Relaxed point defects in Mg2BeZnSe4 (I-4)

Each is one defect in a periodic cell, named by the atoms that it adds and removes. Nearby atoms may have rearranged, and its site needn't be the most stable one. Unless it was free, the lattice is the bulk crystal's, which may come from another functional.

Zn in place of one Se atom (Be6Mg12Se23Zn7, charge +3, atomic moments summing to 0.5 μB), relaxed in r2SCAN:
48
Lattice="2.8617 -8.585 -5.5855 2.8617 8.585 -5.5855 8.585 -2.8617 5.5855" pbc="T T T"
Mg 5.726 -2.879 -8.449
Zn 8.679 -0.238 -8.161
Mg 5.465 2.997 -8.214
Se 4.355 -4.471 -6.947
Se 7.023 -1.321 -6.87
Se 4.373 1.214 -6.897
Be 6.018 -5.401 -6.003
Mg 2.885 -2.815 -5.624
Mg 8.668 -2.839 -5.593
Be 5.727 0.007 -5.563
Be 11.532 -0.097 -5.491
Be 5.628 5.748 -5.516
Mg 8.603 2.867 -5.358
Se 4.462 -1.332 -4.285
Se 4.477 4.344 -4.284
Se 6.937 -4.448 -4.246
Se 12.646 -4.417 -4.234
Se 10.196 -1.322 -4.244
Se 6.981 1.301 -4.239
Zn 5.498 -6.016 -2.857
Mg 8.745 -5.73 -2.829
Zn 11.428 -2.86 -2.782
Zn 5.723 -2.721 -2.802
Mg 2.849 0.014 -2.848
Mg 8.593 0.005 -2.752
Zn 11.437 2.837 -2.814
Zn 5.761 2.855 -2.816
Mg 8.514 5.76 -2.823
Se 7.206 -7.227 -1.353
Se 4.312 -4.183 -1.353
Se 1.574 -1.641 -1.372
Se 4.205 1.591 -1.362
Se 9.911 -9.816 -1.347
Se 9.913 -4.104 -1.321
Se 7.245 -1.613 -1.317
Se 9.952 1.616 -1.324
Se 7.24 4.115 -1.329
Mg 11.111 5.368 -0.368
Be 8.57 -2.87 -0.002
Mg 5.745 0.016 -0.031
Mg 11.42 -0.025 -0.002
Be 8.582 2.835 -0.019
Se 9.853 -7.213 1.254
Se 4.065 -1.456 1.275
Se 9.835 -1.542 1.296
Se 7.352 1.48 1.279
Se 7.34 -4.153 1.386
Zn 8.601 -0.042 2.725

Zn in place of one Se atom (Be6Mg12Se23Zn7, charge -1, atomic moments summing to 0.4 μB), relaxed in r2SCAN:
48
Lattice="2.8617 -8.585 -5.5855 2.8617 8.585 -5.5855 8.585 -2.8617 5.5855" pbc="T T T"
Mg 5.767 -2.782 -8.437
Mg 6.012 2.491 -8.283
Zn 8.108 0.537 -7.927
Se 4.393 -4.396 -7.026
Se 7.031 -1.352 -6.752
Se 4.358 1.171 -6.83
Be 5.795 -5.674 -5.833
Mg 2.878 2.872 -5.6
Mg 2.871 -2.936 -5.55
Mg 8.632 -2.904 -5.524
Be 5.674 -0.095 -5.5
Be 11.55 -0.023 -5.494
Zn 4.793 -7.186 -4.55
Se 6.977 -4.423 -4.276
Se 12.672 -4.386 -4.297
Se 7.031 1.303 -4.298
Se 4.484 4.42 -4.313
Se 4.401 -1.378 -4.182
Se 10.234 -1.378 -4.207
Zn 5.82 2.906 -2.91
Mg 8.539 -5.786 -2.784
Zn 5.706 -2.92 -2.788
Mg 2.808 0.046 -2.77
Mg 8.589 -0.037 -2.786
Zn 11.443 -2.93 -2.74
Se 4.296 1.676 -1.493
Se 9.89 -9.805 -1.4
Se 1.466 -1.591 -1.359
Se 7.274 4.173 -1.388
Se 9.901 -4.189 -1.286
Se 4.194 -4.126 -1.286
Se 7.211 -1.623 -1.317
Se 9.927 1.593 -1.346
Se 7.354 -7.331 -1.154
Be 8.572 2.874 -0.052
Mg 11.37 -11.39 -0.042
Mg 5.764 -5.705 -0.003
Be 8.562 -2.883 0.003
Be 2.852 -2.77 -0.024
Mg 5.64 0.02 -0.045
Se 9.825 -1.498 1.29
Se 3.918 -1.291 1.321
Se 7.284 1.535 1.254
Se 7.317 -4.18 1.367
Se 10.033 -7.409 1.453
Zn 8.639 -5.792 2.749
Mg 5.606 -2.711 2.681
Zn 8.568 0.041 2.746

Zn in place of one Se atom (Be6Mg12Se23Zn7, charge -3, atomic moments summing to 0.4 μB), relaxed in r2SCAN:
48
Lattice="2.8617 -8.585 -5.5855 2.8617 8.585 -5.5855 8.585 -2.8617 5.5855" pbc="T T T"
Zn 7.64 -0.326 -8.738
Mg 5.72 -2.828 -8.45
Se 4.398 -4.402 -6.952
Se 4.388 1.248 -6.863
Mg 8.121 2.105 -6.772
Se 6.959 -1.457 -6.69
Be 5.836 -5.665 -5.688
Mg 8.746 -2.885 -5.578
Mg 2.953 -2.876 -5.496
Be 5.677 -0.06 -5.486
Mg 3.149 -8.544 -5.313
Se 7.101 1.312 -4.426
Se 12.657 -4.413 -4.324
Se 10.284 -1.311 -4.271
Se 4.452 4.366 -4.322
Se 7.144 -4.312 -4.21
Zn 4.846 -6.787 -4.051
Se 4.46 -1.334 -4.118
Zn 5.862 2.866 -2.959
Mg 2.905 -5.723 -2.799
Zn 11.515 -2.871 -2.806
Mg 8.568 -0.044 -2.806
Mg 8.747 -5.589 -2.65
Zn 5.844 -2.835 -2.656
Mg 2.87 0.071 -2.685
Se 7.549 -7.497 -1.528
Se 9.926 1.597 -1.357
Se 4.336 1.722 -1.43
Se 7.324 4.125 -1.416
Se 10.111 -9.954 -1.261
Se 4.202 -4.062 -1.296
Se 1.513 -1.602 -1.346
Se 10.076 -4.05 -1.209
Se 7.281 -1.531 -1.238
Be 8.759 -8.616 -0.053
Be 2.882 -2.835 -0.01
Be 8.571 -2.826 0.022
Mg 11.417 -0.01 -0.018
Be 8.52 2.811 -0.026
Mg 4.559 0.794 1.031
Se 7.327 -4.273 1.168
Se 9.881 -7.239 1.34
Se 7.221 1.523 1.307
Se 9.859 -1.483 1.367
Se 4.027 -1.644 1.465
Zn 8.552 -5.641 2.714
Mg 5.889 -2.87 2.692
Zn 8.542 0.051 2.793

Be in place of one Se atom (Be7Mg12Se23Zn6, charge +2), relaxed in r2SCAN:
48
Lattice="2.8617 -8.585 -5.5855 2.8617 8.585 -5.5855 8.585 -2.8617 5.5855" pbc="T T T"
Mg 5.787 0.085 -10.812
Mg 5.69 -2.844 -8.33
Mg 5.538 3.002 -8.246
Se 4.366 -4.482 -6.858
Se 7.02 -1.21 -6.917
Se 4.349 1.248 -6.919
Be 5.952 -5.419 -5.758
Mg 8.55 -2.77 -5.57
Be 5.692 0.008 -5.597
Be 11.363 0.024 -5.633
Be 5.76 5.667 -5.558
Se 4.452 -1.312 -4.257
Se 10.173 -1.303 -4.255
Se 6.995 1.326 -4.271
Se 12.676 -4.375 -4.201
Se 6.981 -4.346 -4.214
Se 4.429 4.388 -4.244
Zn 5.23 -8.37 -3.066
Zn 5.989 3.063 -3.007
Mg 2.816 0.002 -2.865
Zn 11.295 2.841 -2.873
Mg 8.562 -5.761 -2.757
Zn 11.368 -2.861 -2.787
Zn 5.7 -2.793 -2.786
Mg 8.606 0.03 -2.762
Mg 8.652 5.744 -2.616
Se 7.113 -7.4 -1.468
Se 4.217 -4.117 -1.336
Se 9.882 -4.12 -1.308
Se 7.257 -1.597 -1.336
Se 9.941 1.647 -1.277
Se 10.015 -9.832 -1.165
Se 1.575 -1.478 -1.151
Se 7.202 4.134 -1.25
Se 4.024 1.404 -1.043
Mg 5.757 -5.764 -0.049
Mg 11.439 -5.667 -0.001
Be 8.566 -2.86 -0.005
Mg 11.427 -0.013 0.01
Be 8.597 2.875 0.047
Mg 5.877 -0.052 0.11
Be 2.809 -0.049 0.205
Se 9.807 -7.189 1.293
Se 7.261 -4.152 1.332
Se 9.814 -1.509 1.32
Se 4.117 -1.531 1.353
Se 7.371 1.535 1.391
Zn 8.58 -0.042 2.831

Be in place of one Se atom (Be7Mg12Se23Zn6, charge +4), relaxed in r2SCAN:
48
Lattice="2.8617 -8.585 -5.5855 2.8617 8.585 -5.5855 8.585 -2.8617 5.5855" pbc="T T T"
Mg 5.628 -2.893 -8.436
Zn 8.751 -0.343 -8.003
Mg 5.35 3.092 -8.036
Se 4.257 -4.484 -6.91
Se 6.903 -1.291 -6.901
Se 4.271 1.205 -6.854
Be 5.923 -5.403 -5.972
Be 5.627 5.693 -5.583
Be 8.546 -5.777 -5.549
Mg 8.49 -2.713 -5.497
Be 5.646 0.015 -5.549
Be 11.363 -0.019 -5.482
Mg 8.524 2.84 -5.502
Se 7.012 -4.527 -4.319
Se 4.441 -1.374 -4.255
Se 6.937 1.29 -4.258
Se 4.36 4.371 -4.315
Se 12.508 -4.447 -4.174
Se 10.128 -1.327 -4.187
Zn 5.69 2.879 -3.003
Mg 2.774 -0.057 -2.874
Zn 11.384 2.843 -2.793
Mg 8.455 5.739 -2.846
Zn 11.313 -2.865 -2.728
Zn 5.584 -2.743 -2.672
Mg 8.533 0.021 -2.74
Mg 8.564 -5.791 -2.6
Se 9.779 -9.885 -1.272
Se 4.198 -4.124 -1.268
Se 7.232 -1.662 -1.322
Se 1.499 -1.609 -1.331
Se 4.226 1.617 -1.325
Se 9.857 1.635 -1.296
Se 7.049 4.095 -1.263
Se 7.167 -7.352 -1.225
Se 9.855 -4.14 -1.241
Mg 11.009 5.309 -0.301
Mg 5.679 -0.191 0.005
Mg 11.309 -0.026 0.011
Be 8.528 2.831 0.01
Mg 11.381 -5.714 0.062
Be 8.486 -2.93 0.053
Se 7.113 1.54 1.241
Se 9.788 -7.253 1.331
Se 3.963 -1.501 1.323
Se 9.74 -1.539 1.336
Se 7.232 -4.212 1.394
Zn 8.59 -0.257 2.958

Be in place of one Se atom (Be7Mg12Se23Zn6, charge -2), loosely relaxed in r2SCAN:
48
Lattice="2.8617 -8.585 -5.5855 2.8617 8.585 -5.5855 8.585 -2.8617 5.5855" pbc="T T T"
Mg 6.015 2.307 -8.571
Mg 5.758 -2.784 -8.413
Zn 8.266 0.525 -8.125
Se 4.418 -4.415 -6.975
Se 4.386 1.188 -6.857
Se 7.071 -1.302 -6.8
Be 5.747 -5.786 -5.647
Mg 2.876 -2.931 -5.555
Mg 8.637 -2.854 -5.539
Be 5.697 -0.083 -5.532
Mg 2.815 -8.351 -5.421
Be 4.843 -7.244 -4.484
Se 12.658 -4.409 -4.3
Se 7.024 -4.349 -4.274
Se 7.025 1.313 -4.294
Se 4.46 4.408 -4.324
Se 4.41 -1.36 -4.193
Se 10.253 -1.364 -4.197
Zn 5.774 2.89 -2.9
Mg 8.504 -5.767 -2.783
Zn 5.703 -2.929 -2.785
Mg 8.579 -0.04 -2.791
Zn 11.466 -2.941 -2.738
Mg 2.806 0.039 -2.749
Se 4.27 1.677 -1.457
Se 9.878 -9.8 -1.399
Se 4.153 -4.208 -1.383
Se 7.254 4.167 -1.389
Se 9.9 -4.173 -1.282
Se 7.195 -1.605 -1.302
Se 1.431 -1.546 -1.309
Se 9.911 1.592 -1.344
Se 7.36 -7.31 -1.126
Be 2.836 -2.826 -0.083
Mg 5.734 -5.696 -0.023
Be 8.557 -2.869 0.008
Mg 5.61 0.034 -0.021
Mg 11.464 -0.004 -0.037
Be 8.549 2.873 -0.038
Be 8.701 -8.58 0.097
Se 9.826 -1.491 1.299
Se 3.929 -1.375 1.286
Se 7.267 1.534 1.278
Se 7.3 -4.176 1.358
Se 10.013 -7.362 1.457
Mg 5.614 -2.724 2.695
Zn 8.641 -5.757 2.775
Zn 8.576 0.06 2.786

Be in place of one Se atom (Be7Mg12Se23Zn6, charge -4), loosely relaxed in r2SCAN:
48
Lattice="2.8617 -8.585 -5.5855 2.8617 8.585 -5.5855 8.585 -2.8617 5.5855" pbc="T T T"
Zn 7.727 -0.168 -8.664
Mg 5.71 -2.869 -8.445
Se 4.379 -4.421 -6.932
Se 4.409 1.269 -6.892
Se 6.958 -1.45 -6.737
Mg 8.725 -2.887 -5.582
Be 5.69 -5.766 -5.541
Mg 2.942 -2.872 -5.498
Be 5.683 -0.041 -5.514
Mg 3.225 -8.32 -5.266
Se 7.105 1.336 -4.452
Mg 7.153 -7.806 -4.411
Se 12.719 -4.392 -4.339
Se 10.29 -1.315 -4.281
Se 4.45 4.338 -4.315
Se 7.124 -4.301 -4.195
Se 4.464 -1.317 -4.136
Be 4.825 -6.911 -4.014
Mg 2.979 -5.833 -3.037
Zn 5.815 2.812 -2.911
Zn 11.555 -2.871 -2.823
Mg 8.568 -0.028 -2.834
Mg 8.756 -5.589 -2.678
Mg 2.879 0.069 -2.674
Zn 5.83 -2.842 -2.641
Se 7.598 -7.468 -1.472
Se 4.151 -4.095 -1.374
Se 9.931 1.6 -1.361
Se 4.287 1.702 -1.363
Se 7.317 4.105 -1.4
Se 10.095 -9.95 -1.292
Mg 5.267 -6.483 -1.336
Se 1.507 -1.555 -1.285
Se 7.299 -1.527 -1.254
Se 10.092 -4.042 -1.234
Be 8.788 -8.597 -0.039
Be 2.901 -2.864 -0.015
Be 8.593 -2.816 0.011
Mg 11.433 -0.019 -0.043
Be 8.535 2.816 0.001
Se 7.366 -4.267 1.171
Se 7.215 1.525 1.29
Se 9.876 -7.212 1.363
Se 4.078 -1.734 1.449
Se 9.872 -1.475 1.362
Mg 5.899 -2.907 2.695
Zn 8.586 -5.608 2.756
Zn 8.519 0.073 2.779

Be in place of one Se atom (Be7Mg12Se23Zn6, charge +1, atomic moments summing to 0.4 μB), loosely relaxed in r2SCAN:
48
Lattice="2.8617 -8.585 -5.5855 2.8617 8.585 -5.5855 8.585 -2.8617 5.5855" pbc="T T T"
Mg 5.866 0.259 -10.689
Mg 5.713 2.688 -8.47
Mg 5.694 -2.783 -8.342
Se 4.38 -4.455 -6.882
Se 6.998 -1.136 -6.933
Se 4.289 1.288 -6.849
Be 5.949 -5.413 -5.765
Mg 8.534 -2.705 -5.606
Be 5.637 0.022 -5.588
Be 5.786 5.62 -5.597
Se 10.177 -1.291 -4.259
Se 6.975 1.336 -4.252
Se 6.991 -4.314 -4.247
Se 12.694 -4.314 -4.223
Se 4.429 -1.318 -4.228
Se 4.433 4.402 -4.216
Zn 5.055 -8.154 -3.137
Zn 5.963 3.052 -2.966
Mg 8.541 -5.749 -2.767
Zn 5.661 -2.837 -2.761
Zn 11.391 -2.841 -2.755
Mg 2.783 -0.013 -2.823
Mg 8.607 0.035 -2.769
Zn 11.365 2.822 -2.841
Mg 8.688 5.723 -2.63
Se 7.085 -7.386 -1.497
Se 4.153 -4.205 -1.408
Se 7.275 -1.623 -1.36
Se 9.888 -4.137 -1.306
Se 9.92 1.664 -1.273
Se 10.01 -9.821 -1.179
Se 7.195 4.16 -1.24
Se 1.544 -1.484 -1.114
Se 3.999 1.369 -0.994
Be 8.51 -8.533 -0.051
Mg 5.735 -5.753 -0.069
Mg 11.42 -5.696 0.033
Be 8.572 -2.876 0.002
Mg 11.408 0.029 0.039
Mg 5.903 -0.077 0.097
Be 8.6 2.914 0.055
Be 2.88 -0.191 0.306
Se 9.816 -7.229 1.322
Se 7.294 -4.197 1.337
Se 4.24 -1.659 1.274
Se 9.802 -1.506 1.335
Se 7.365 1.556 1.38
Zn 8.563 -0.024 2.832

Be in place of one Se atom (Be7Mg12Se23Zn6, charge -1, atomic moments summing to 0.4 μB), relaxed in r2SCAN:
48
Lattice="2.8617 -8.585 -5.5855 2.8617 8.585 -5.5855 8.585 -2.8617 5.5855" pbc="T T T"
Mg 5.75 -2.793 -8.419
Zn 8.215 0.419 -8.019
Se 4.371 -4.417 -7.002
Se 4.421 1.199 -6.895
Se 7.051 -1.345 -6.757
Be 5.626 -5.789 -5.728
Mg 2.908 -8.399 -5.591
Mg 2.906 2.865 -5.638
Mg 8.602 -2.925 -5.498
Be 5.686 -0.075 -5.523
Be 11.529 -0.012 -5.493
Be 4.926 -7.322 -4.406
Se 6.928 -4.448 -4.271
Se 12.725 -4.341 -4.319
Se 6.998 1.318 -4.267
Se 4.472 4.419 -4.307
Se 4.405 -1.373 -4.214
Se 10.22 -1.38 -4.206
Mg 3.224 -6.123 -2.874
Zn 5.758 2.899 -2.862
Mg 8.516 -5.772 -2.776
Zn 5.7 -2.918 -2.791
Zn 11.467 -2.925 -2.751
Mg 2.814 0.03 -2.798
Mg 8.581 -0.028 -2.785
Se 9.898 -9.787 -1.39
Se 1.473 -1.579 -1.353
Se 4.221 1.663 -1.441
Se 7.255 4.174 -1.376
Se 4.185 -4.165 -1.322
Se 9.9 -4.168 -1.3
Se 7.198 -1.612 -1.318
Se 9.926 1.601 -1.344
Se 7.327 -7.316 -1.137
Mg 11.434 -5.787 0.021
Mg 5.742 -5.693 0.036
Be 8.563 -2.865 -0.003
Be 2.841 -2.797 -0.043
Mg 5.647 0.042 -0.048
Be 8.595 2.906 -0.044
Se 9.835 -1.484 1.274
Se 3.918 -1.296 1.306
Se 7.282 1.569 1.255
Se 10.012 -7.389 1.445
Se 7.314 -4.161 1.37
Mg 5.609 -2.711 2.712
Zn 8.558 0.06 2.728
Zn 8.632 -5.774 2.761

Be in place of one Se atom (Be7Mg12Se23Zn6, charge -3, atomic moments summing to 0.4 μB), loosely relaxed in r2SCAN:
48
Lattice="2.8617 -8.585 -5.5855 2.8617 8.585 -5.5855 8.585 -2.8617 5.5855" pbc="T T T"
Mg 5.766 -2.804 -8.479
Zn 8.255 0.22 -8.386
Se 4.344 -4.381 -7.077
Se 4.407 1.213 -6.879
Se 7.061 -1.336 -6.836
Be 5.647 -5.767 -5.809
Mg 8.669 -2.859 -5.568
Be 5.71 -0.082 -5.562
Mg 2.9 -2.946 -5.538
Mg 3.131 -8.28 -5.361
Se 12.72 -4.365 -4.354
Se 4.461 4.36 -4.366
Be 4.91 -6.983 -4.325
Se 7.046 -4.35 -4.311
Se 7.067 1.279 -4.312
Se 4.457 -1.382 -4.214
Se 10.253 -1.354 -4.206
Mg 3.133 -6.076 -2.975
Zn 5.845 2.902 -2.946
Zn 11.515 -2.933 -2.782
Mg 2.833 0.006 -2.797
Zn 11.511 2.827 -2.761
Mg 8.565 -5.685 -2.732
Zn 5.809 -2.905 -2.745
Mg 8.549 -0.103 -2.728
Se 4.226 1.745 -1.612
Se 4.207 -4.219 -1.384
Se 7.293 4.14 -1.383
Se 9.982 -9.85 -1.311
Se 9.986 -4.154 -1.276
Se 1.52 -1.575 -1.294
Se 9.905 1.573 -1.315
Se 7.369 -7.386 -1.233
Se 7.203 -1.622 -1.249
Mg 5.777 -5.773 -0.08
Be 2.914 -2.899 -0.062
Be 8.565 -2.866 -0.049
Mg 11.437 -0.053 -0.026
Be 8.51 2.838 0.005
Be 8.697 -8.576 0.071
Mg 4.382 0.731 0.717
Se 7.114 1.515 1.236
Se 7.378 -4.274 1.311
Se 9.797 -1.515 1.309
Se 9.959 -7.322 1.45
Se 4.095 -1.712 1.366
Mg 5.828 -2.843 2.748
Zn 8.453 0.074 2.71

One interstitial Be atom (Be13Mg24Se48Zn12, charge +2), loosely relaxed in r2SCAN:
97
Lattice="-8.585 -8.585 -5.5855 8.585 -8.585 -5.5855 5.7234 -5.7234 11.171" pbc="T T T"
Se 1.597 -15.601 -9.876
Mg -0.034 -14.297 -8.39
Se 1.387 -18.391 -6.894
Se -4.368 -12.688 -6.905
Se 1.314 -12.676 -6.947
Mg -2.849 -14.306 -5.593
Mg 2.684 -14.305 -5.588
Be -5.686 -11.431 -5.585
Be -0.018 -11.435 -5.599
Be 5.728 -11.382 -5.588
Se 4.49 -18.495 -4.279
Se 4.502 -12.888 -4.301
Se -1.255 -12.78 -4.272
Se -4.436 -10.057 -4.266
Se 1.276 -10.118 -4.288
Se 6.996 -10.113 -4.272
Se -1.221 -7.098 -4.32
Se 4.492 -7.074 -4.287
Se 1.229 -15.852 -4.233
Mg -2.848 -5.713 -3.002
Zn -5.81 -8.597 -2.889
Mg 2.87 -17.184 -2.801
Zn -0.024 -14.299 -2.786
Mg -2.854 -11.446 -2.802
Mg 2.813 -11.428 -2.76
Mg 8.619 -11.412 -2.786
Zn 0.023 -8.596 -2.816
Zn 5.729 -8.582 -2.803
Mg 2.926 -5.723 -2.808
Zn 5.74 -14.314 -2.582
Se 1.574 -7.351 -1.371
Se 4.216 -21.267 -1.34
Se -1.52 -15.572 -1.321
Se 4.184 -15.596 -1.285
Se 1.519 -13.062 -1.328
Se 7.285 -13.004 -1.293
Se 4.227 -9.868 -1.347
Se -1.504 -9.835 -1.338
Se 7.248 -7.334 -1.333
Se -4.128 -7.191 -1.265
Se -1.588 -4.262 -1.245
Mg 5.708 -22.867 -0.015
Be 2.871 -20.025 -0.014
Mg 0.033 -17.171 -0.038
Mg 5.74 -17.178 0.027
Be -2.847 -14.305 -0.015
Be 2.85 -14.3 0.023
Be 8.613 -14.303 0.011
Mg -5.689 -11.453 -0.008
Mg -0.001 -11.459 -0.006
Mg 5.72 -11.438 0.03
Be -2.838 -8.652 -0.014
Be 2.891 -8.6 -0.02
Be 8.572 -8.582 -0.001
Be -2.84 -5.699 -0.028
Mg 0.209 -5.714 -0.012
Se 4.111 -18.683 1.309
Se 1.596 -15.649 1.321
Se 7.343 -15.632 1.315
Se -1.595 -12.977 1.311
Se 4.113 -12.964 1.322
Se 9.876 -12.966 1.309
Se 1.607 -9.923 1.291
Se 7.343 -9.932 1.311
Se 4.135 -7.255 1.299
Se -1.62 -7.138 1.267
Se 1.662 -4.159 1.351
Zn 2.863 -17.162 2.783
Zn 8.587 -17.151 2.781
Mg 0.008 -14.299 2.784
Mg 5.728 -14.3 2.78
Mg 11.456 -14.294 2.805
Zn -2.843 -11.46 2.765
Zn 8.606 -11.454 2.771
Zn 2.862 -11.44 2.783
Mg 0.065 -8.601 2.803
Mg 5.742 -8.585 2.773
Zn 2.912 -5.731 2.779
Se 4.387 -15.909 4.24
Se 1.335 -12.689 4.244
Se 7.085 -12.701 4.236
Se -1.35 -10.163 4.221
Se 4.392 -10.185 4.239
Se 10.12 -10.199 4.243
Se 1.349 -6.951 4.231
Se 10.118 -15.917 4.262
Se 4.402 -4.468 4.254
Mg 2.874 -14.3 5.525
Be 5.735 -11.454 5.533
Be 0.003 -11.417 5.536
Mg 2.87 -8.57 5.527
Mg 8.592 -14.295 5.574
Se 1.242 -10.058 6.85
Se 7.025 -10.143 6.873
Se 4.449 -7.063 6.893
Zn 5.937 -8.455 8.182
Se 7.244 -7.322 9.864
